Relaxed structures from a DFT study of interstitial O near the interface of amorphous Al2O3 on amorphous InGaZn4O7

They can include metastable forms and reference structures, such as a clean host or a free molecule. Learned potentials proposed many of the starting structures, and made any amorphous part.

A periodic cell (Al104Ga22In22O311Zn88), relaxed in HSE06:
547
Lattice="11 11 0 -11 11 0 0 0 25.5228" pbc="T T T"
Zn 3.565 4.388 0.027
Al -7.383 12.347 0.011
Al 3.625 12.343 0.024
Zn 3.58 15.39 0.036
O -2.436 7.751 0.146
Zn 0.557 1.343 0.162
Zn 0.556 12.335 0.152
O -5.484 14.886 0.152
O 5.528 14.888 0.159
O -2.43 18.761 0.162
Al -0.31 4.587 0.324
Al -0.307 15.591 0.325
Zn 2.236 6.972 0.358
Zn -0.483 7.905 0.419
Zn -5.903 8.628 0.355
Zn 5.094 8.637 0.354
Zn 2.249 17.968 0.352
Zn -0.475 18.909 0.427
O -3.996 9.723 0.547
Ga -4.358 11.491 0.48
Ga 6.648 11.495 0.494
O 7.011 9.727 0.561
In -3.427 5.812 0.651
In -3.42 16.824 0.657
O -7.792 8.841 0.76
O 3.207 8.838 0.761
O 3 5.609 1.414
O -4.988 7.188 1.394
O 6.015 7.206 1.399
Zn -2.381 13.273 1.414
Zn 8.623 13.295 1.402
O 3.007 16.613 1.42
O -7.057 12.87 1.666
O 3.977 12.854 1.681
O -0.564 1.552 1.804
O -0.552 12.547 1.805
O -3.221 3.97 2.054
O -0.124 4.474 2.104
O 0.881 7.597 2.087
In -3.242 8.434 2.077
In 7.752 8.444 2.098
O -4.153 12.358 2.081
O 6.88 12.354 2.1
O -3.218 14.958 2.057
O -0.116 15.484 2.107
O 0.885 18.605 2.099
In -5.283 14.199 2.235
In 5.734 14.192 2.259
Zn 4.467 6.532 2.359
Zn 4.475 17.521 2.376
O -2.34 6.569 2.521
O -2.362 17.568 2.534
Zn 1.369 5.695 2.567
Zn -8.596 8.9 2.602
Zn 2.386 8.887 2.604
Zn 1.378 16.709 2.571
Zn -0.248 10.875 2.751
Zn 10.7 10.888 2.752
O -1.449 9.352 2.903
O -1.452 20.338 2.931
O -9.329 10.678 3.023
O 1.712 10.676 3.023
Ga -7.946 11.968 3.023
Ga 3.082 11.956 3.039
Zn 0.33 2.789 3.145
Zn 0.373 13.797 3.102
O 4.896 4.896 3.286
O 4.89 15.873 3.302
Zn -0.495 7.702 3.538
In -2.055 4.825 3.631
O -7.185 7.909 3.627
O 3.811 7.91 3.62
O -4.041 9.538 3.593
O 6.972 9.576 3.626
In -2.06 15.815 3.63
Zn -0.483 18.696 3.551
O 2.167 2.437 3.784
O -6.627 10.99 3.811
O 4.423 11.014 3.844
Zn -4.726 11.608 3.815
O 2.2 13.447 3.777
Zn 6.328 11.642 3.856
O -5.565 13.553 4.31
O 1.977 5.448 4.435
Zn 5.302 8.941 4.441
O 5.562 13.54 4.359
O 1.982 16.469 4.443
Zn -5.66 8.892 4.468
Ga -2.363 10.013 4.538
In 3.463 3.843 4.591
Ga 8.65 9.993 4.583
In 3.456 14.859 4.622
O -0.786 3.395 4.678
O -0.664 11.122 4.732
O -0.748 14.377 4.659
Zn -5.234 5.719 4.839
O 10.27 11.152 4.756
Zn -5.231 16.727 4.817
O 0.948 8.363 4.861
O 0.934 19.379 4.889
O -1.023 6.301 5.003
O -1.016 17.278 4.998
Zn 2.63 7.294 5.08
Zn -9.96 10.335 5.082
Zn 2.636 18.326 5.095
Zn 1.068 10.306 5.164
O -3.296 11.477 5.188
O -3.408 5.021 5.276
O -3.415 16.009 5.274
O 7.682 11.402 5.364
O -4.65 7.361 5.579
O 6.357 7.368 5.562
In 0.4 4.826 5.726
O -2.06 8.629 5.722
Zn -6.786 11.4 5.709
Zn 4.277 11.47 5.73
Zn -1.411 12.606 5.724
In 0.413 15.831 5.729
O -2.056 19.597 5.75
Ga -2.87 6.874 5.894
Zn 9.421 12.527 5.935
Ga -2.871 17.842 5.894
O 4.622 4.669 6.075
O 4.647 15.637 6.079
O 5.095 9.736 6.2
O -5.776 9.801 6.174
O -8.642 11.163 6.22
O 2.424 11.223 6.206
In -4.701 14.195 6.159
In 6.456 14.225 6.182
In -0.258 7.944 6.585
In -0.251 18.932 6.608
O 1.792 3.568 6.682
O 1.82 14.587 6.675
O -2.749 13.538 6.812
O 3.257 7.724 6.855
O -7.732 7.767 6.862
Zn 6.637 10.796 6.92
Zn -4.275 10.944 6.917
O -5.795 12.523 6.949
Zn 1.517 1.645 7.033
O 5.388 12.455 7.025
Zn 1.548 12.66 7.047
O 8.195 13.459 7.142
Zn 5.334 8.123 7.235
Zn -5.612 8.245 7.299
O 0.567 6.163 7.407
O 0.572 17.145 7.424
O 0.737 9.474 7.486
Zn -8.308 9.576 7.505
Zn 2.768 9.582 7.452
O -0.305 1.455 7.602
O -0.291 12.516 7.568
O 0.711 20.378 7.637
O -2.242 6.94 7.713
O -3.075 12.43 7.718
O -2.26 17.894 7.72
Zn 4.699 5.111 7.976
Zn 4.696 16.154 7.953
Zn 2.327 6.778 8.236
O -4.71 15.019 8.16
O 6.257 15.056 8.184
Zn 2.339 17.814 8.244
O -4.271 9.621 8.446
Zn -1.294 2.863 8.547
Ga 1.967 3.827 8.531
O 5.626 6.736 8.536
O -5.391 6.778 8.54
O 6.769 9.628 8.453
Ga 1.992 14.846 8.527
Zn 0.011 10.846 8.616
Zn -6.779 12.175 8.57
Zn 4.249 12.185 8.58
Zn -1.191 13.797 8.7
Zn 0.023 21.834 8.672
Zn -3.692 5.644 8.838
Zn 6.997 13.383 8.802
Zn -3.653 16.626 8.809
Zn -0.75 5.733 8.946
O -7.178 10.296 8.93
O 3.842 10.303 8.921
O -8.461 13.114 8.917
O 2.571 13.126 8.892
Zn -0.738 16.7 8.962
O 3.127 5.109 9.114
In -2.681 8.532 9.135
In 8.346 8.507 9.134
Zn -4.075 13.458 9.051
O 3.13 16.135 9.109
O -2.213 4.48 9.339
O -2.198 15.423 9.335
O 0.392 4.022 9.422
O 0.43 14.997 9.46
O -1.494 10.139 9.71
O 9.487 10.13 9.723
O 2.367 7.733 9.857
O 5.692 12.412 9.935
O 2.395 18.722 9.893
O -5.397 12.398 10.007
Zn -5.294 10.242 10.099
Zn 5.707 10.237 10.094
O 8.562 13.051 10.082
O 1.163 10.981 10.235
O -2.366 13.08 10.214
O -0.538 7.126 10.271
O -9.833 10.964 10.279
O -0.535 18.109 10.271
O -3.454 7.101 10.413
Zn -5.468 7.288 10.405
Zn 5.547 7.27 10.398
O -3.442 18.081 10.408
In -8.15 9.617 10.713
In 2.849 9.615 10.68
Ga 8.553 11.383 10.838
Ga -2.419 11.371 10.855
In -8.868 12.69 10.995
In 2.144 12.694 10.976
Ga -2.578 3.688 11.106
Ga 1.098 7.265 11.066
Ga 1.099 18.261 11.073
Zn 3.464 5.111 11.242
O 4.763 8.835 11.232
Ga -2.562 14.698 11.183
Zn 3.48 16.116 11.224
O -6.231 8.855 11.258
Zn 0.401 4.406 11.386
Zn -0.203 9.977 11.385
O -3.825 10.406 11.386
O 7.16 10.406 11.392
Ga 5.401 13.478 11.394
O -4.4 14.863 11.369
O 6.604 14.897 11.361
Zn 0.422 15.401 11.429
Zn -0.222 20.975 11.416
Ga -5.642 13.459 11.472
O -7.326 14.192 11.544
O 3.698 14.186 11.487
Zn -2.009 6.959 11.724
Zn -2.007 17.968 11.736
O -1.406 4.938 11.848
O 3.474 11.313 11.816
O 4.951 6.142 11.944
O -7.545 11.318 11.865
O -1.388 15.957 11.865
O -6.049 6.15 11.951
O 1.207 8.821 12.037
O 1.705 5.773 12.056
O 1.717 16.772 12.07
O 1.193 19.81 12.053
O 0.715 2.663 12.163
O -1.211 11.391 12.228
O 9.78 11.428 12.186
O 0.717 13.64 12.163
O -1.594 8.645 12.654
O -1.592 19.653 12.664
Zn -4.529 5.3 12.787
Zn -4.541 16.298 12.796
O -2.543 2.643 12.895
Zn -6.26 7.856 12.989
Zn 4.727 7.857 12.976
Zn -3.242 9.593 13.039
Zn 7.747 9.589 13.036
O -2.527 13.663 12.959
Ga -0.818 1.978 13.132
O 5.619 12.641 13.136
Ga -0.812 12.956 13.139
O -5.386 12.629 13.189
Al 4.107 11.539 13.416
Al -6.909 11.536 13.463
O -3.003 6.238 13.624
O -3.009 17.238 13.626
Zn 0.025 8.594 13.688
Zn 0.029 19.587 13.707
Zn -1.336 5.287 13.799
Zn -1.333 16.307 13.828
O 3.005 7.541 13.886
O 3.018 18.541 13.896
Al 1.999 6.081 14.043
Al 2.021 17.076 14.043
O -4.653 8.332 14.118
O 6.334 8.338 14.103
Ga 7.114 13.42 14.119
Zn 4.311 14.25 14.088
Zn -6.706 14.258 14.127
Zn 1.553 2.706 14.158
O 2.718 4.44 14.245
O 0.218 6.684 14.23
Ga -3.892 13.428 14.156
Zn 1.56 13.712 14.159
O 2.74 15.438 14.246
O 4.222 9.996 14.342
O -7.831 12.668 14.332
O 3.173 12.668 14.277
O 6.186 15.067 14.347
O 0.241 17.685 14.258
O 0.188 1.254 14.431
O -0.459 3.744 14.403
O -6.773 9.989 14.366
O -0.416 14.781 14.407
O -4.825 15.073 14.354
O 0.18 12.281 14.469
O -3.779 10.642 14.628
O 7.211 10.645 14.618
O 1.238 9.645 14.841
O 1.246 20.639 14.854
Al -3.425 7.319 14.981
Al -8.142 8.922 14.964
Al 2.853 8.929 14.95
Al -3.45 18.323 14.981
Al -5.203 9.765 15.264
Al 5.786 9.771 15.257
Al -10.63 11.011 15.572
Al 0.369 11.012 15.577
O -3.207 12.889 15.8
O 7.798 12.89 15.773
O -1.951 7.833 15.851
O -1.988 18.837 15.856
O 4.325 5.695 16.018
O 1.799 6.014 15.991
O -1.284 10.432 15.978
O 9.716 10.426 15.967
Al -2.874 11.183 16.006
Al 8.128 11.183 15.988
O 4.359 16.691 16.023
O 1.848 17.012 16.009
Al -0.245 3.791 16.121
Al 0.166 6.725 16.054
Al -0.218 14.792 16.125
Al -5.118 15.787 16.073
Al 5.902 15.775 16.062
Al 0.22 17.711 16.077
Al 2.937 4.457 16.159
O -4.163 6.371 16.247
O 4.589 14.24 16.166
O -6.403 14.255 16.186
Al 2.98 15.433 16.159
O -4.224 17.389 16.228
O 1.486 3.27 16.275
O 1.509 14.263 16.278
O -0.915 5.431 16.588
O -7.822 8.411 16.607
O 3.177 8.42 16.593
O -5.665 11.171 16.568
O 5.327 11.166 16.562
O -0.877 16.437 16.611
O -4.647 8.898 16.709
O 6.352 8.905 16.702
O -3.613 4.153 16.985
Al -1.267 8.972 16.979
O -3.597 15.176 16.979
Al -1.276 19.965 16.97
O 0.331 8.198 17.073
O 0.913 11.543 17.079
O -10.094 11.551 17.074
Al -6.156 12.788 17.129
Al 4.842 12.782 17.122
O 0.328 19.195 17.075
O -1.153 2.881 17.249
O -1.148 13.902 17.253
Al 3.509 6.499 17.419
Al 3.501 17.494 17.407
Al 1.617 2.011 17.541
Al -2.476 5.382 17.534
Al 1.624 13.004 17.544
Al 7.963 13.539 17.529
Al -3.033 13.558 17.535
Al -2.43 16.364 17.558
O -3.265 10.994 17.743
O 7.735 11.01 17.73
Al -4.588 7.463 17.806
Al 6.419 7.456 17.79
Al 1.92 8.656 17.834
Al 1.917 19.651 17.845
O 3.056 4.74 17.941
O -7.716 12.54 17.949
O 3.077 15.727 17.943
Al -4.922 10.246 17.984
Al 6.08 10.244 17.978
O 3.289 12.534 17.953
O -4.823 13.349 18.217
O 6.168 13.336 18.214
O -5.988 6.57 18.442
O 5.022 6.561 18.441
O -3.231 6.605 18.581
O 2.419 7.204 18.631
O -3.218 17.596 18.561
O 2.407 18.19 18.63
O -1.511 9.432 18.677
O -1.517 20.434 18.67
O -8.784 10.037 18.845
O 2.217 10.036 18.846
O 1.09 2.949 18.935
O 1.095 13.943 18.936
Al -0.81 3.083 19.1
O -1.842 4.581 19.089
O -5.02 8.826 19.085
O 5.989 8.819 19.078
O -2.202 12.896 19.081
O 8.788 12.9 19.089
Al -0.798 14.075 19.109
O -1.833 15.574 19.112
Al -2.06 11.137 19.241
Al 8.94 11.141 19.236
O -5.914 11.14 19.325
O 5.089 11.128 19.326
Al -7.674 11.343 19.252
Al 3.33 11.337 19.256
Al 2.506 4.19 19.494
Al 2.512 15.187 19.494
Al -5.26 14.104 19.728
Al 5.738 14.099 19.723
O -4.554 4.693 20.055
O 1.135 5.302 20.073
Al -2.82 5.629 20.149
Al -5.814 5.932 20.077
Al 5.19 5.935 20.082
Al -0.99 8.505 20.067
O -7.055 14.113 20.106
O 3.943 14.107 20.11
O -4.549 15.697 20.06
O 1.135 16.292 20.076
O 0.729 19.414 20.147
Al -0.997 19.51 20.063
O 0.735 8.414 20.155
Al -2.824 16.631 20.154
Al 2.029 6.963 20.336
O -0.324 11.254 20.265
O 10.672 11.254 20.261
Al 2.025 17.956 20.337
Al -9.823 10.148 20.424
Al 1.18 10.148 20.425
O -1.661 6.996 20.464
O -1.675 18.004 20.462
O 3.571 5.58 20.637
Al -5.959 8.64 20.57
Al 5.049 8.643 20.567
O -3.243 10.812 20.558
O 7.759 10.808 20.555
O 3.568 16.575 20.639
O -8.557 11.423 20.788
O 2.448 11.421 20.793
O -0.478 3.035 20.94
Al -4.895 11.346 20.859
Al 6.108 11.344 20.857
O -0.469 14.026 20.947
O -7.686 8.329 20.975
O 3.322 8.332 20.976
O -5.097 13.069 21.149
O 5.904 13.066 21.146
O -5.147 7.155 21.187
O 5.86 7.158 21.189
Al 0.565 4.364 21.417
Al 0.569 15.358 21.425
O -1.477 9.189 21.643
O -1.478 20.19 21.644
Al -0.257 1.432 21.66
O -5.704 9.988 21.653
O 5.302 9.987 21.655
Al -0.251 12.425 21.67
Al -6.744 13.632 21.845
Al 4.261 13.628 21.847
O 2.184 3.764 22.032
O -2.627 5.549 22.017
O 2.186 14.761 22.044
O -2.626 16.552 22.021
O 1.841 6.642 22.136
O 1.837 17.638 22.137
Al -1.97 7.296 22.184
Al -2.59 10.488 22.223
Al 8.411 10.49 22.222
Al -1.97 18.299 22.186
O -10.053 10.078 22.358
O 0.947 10.081 22.361
Al 3.283 5.335 22.502
O -1.762 12.128 22.523
O 9.237 12.13 22.52
Al 3.284 16.332 22.505
Al -8.654 11.322 22.577
Al 2.351 11.32 22.583
Al -8.017 8.063 22.742
Al 2.986 8.064 22.743
O -7.044 12.148 22.766
O 3.96 12.148 22.773
O -6.286 15.08 22.813
O 4.714 15.076 22.817
O 1.064 1.622 22.923
O 1.069 12.618 22.936
O -0.215 4.818 22.955
O -3.367 7.935 22.994
O 7.637 7.934 23.006
O -4.16 11.321 22.987
O 6.841 11.322 22.986
O -0.215 15.82 22.959
Al -5.023 7.212 23.074
Al 5.981 7.215 23.079
O -6.786 6.82 23.158
O 4.218 6.822 23.159
Al -2.045 4.586 23.333
O -0.56 7.493 23.264
Al -2.045 15.589 23.338
O -0.56 18.494 23.265
Al -0.382 9.307 23.364
Al -5.933 10.559 23.374
Al 5.073 10.562 23.377
O -3.441 14.381 23.396
O 7.558 14.379 23.39
Al -0.383 20.308 23.364
O -7.742 9.843 23.473
O 3.262 9.842 23.475
Al -3.1 12.66 23.54
Al 7.899 12.66 23.539
Al 0.822 6.358 23.645
Al 0.821 17.358 23.647
Al 1.642 3.272 23.756
Al 1.652 14.271 23.768
O -2.033 9.944 23.886
O 8.968 9.949 23.887
Al -4.956 15.218 23.992
Al 6.046 15.215 23.993
O 2.276 5.091 24.076
O -5.247 8.862 24.07
O 5.759 8.867 24.076
O 2.281 16.091 24.084
O -4.456 5.874 24.198
O 1.942 7.868 24.21
O -4.455 16.876 24.206
O 1.942 18.867 24.21
Al -3.299 8.886 24.535
Al 7.706 8.889 24.545
O -7.989 13.737 24.741
O 3.017 13.738 24.763
Al -8.878 9.568 24.989
Al 2.123 9.568 24.991
O 0.392 3.168 25.08
O -1.922 4.738 25.113
O 0.302 9.537 25.075
O -5.956 11.407 25.065
O 5.053 11.406 25.072
O 0.394 14.17 25.086
O -1.92 15.746 25.117
O 0.301 20.535 25.075
O -2.982 12.467 25.261
O 8.013 12.473 25.261
O 0.345 6.154 25.411
O 0.35 17.159 25.416
O -8.827 11.319 25.476
O 2.18 11.318 25.48
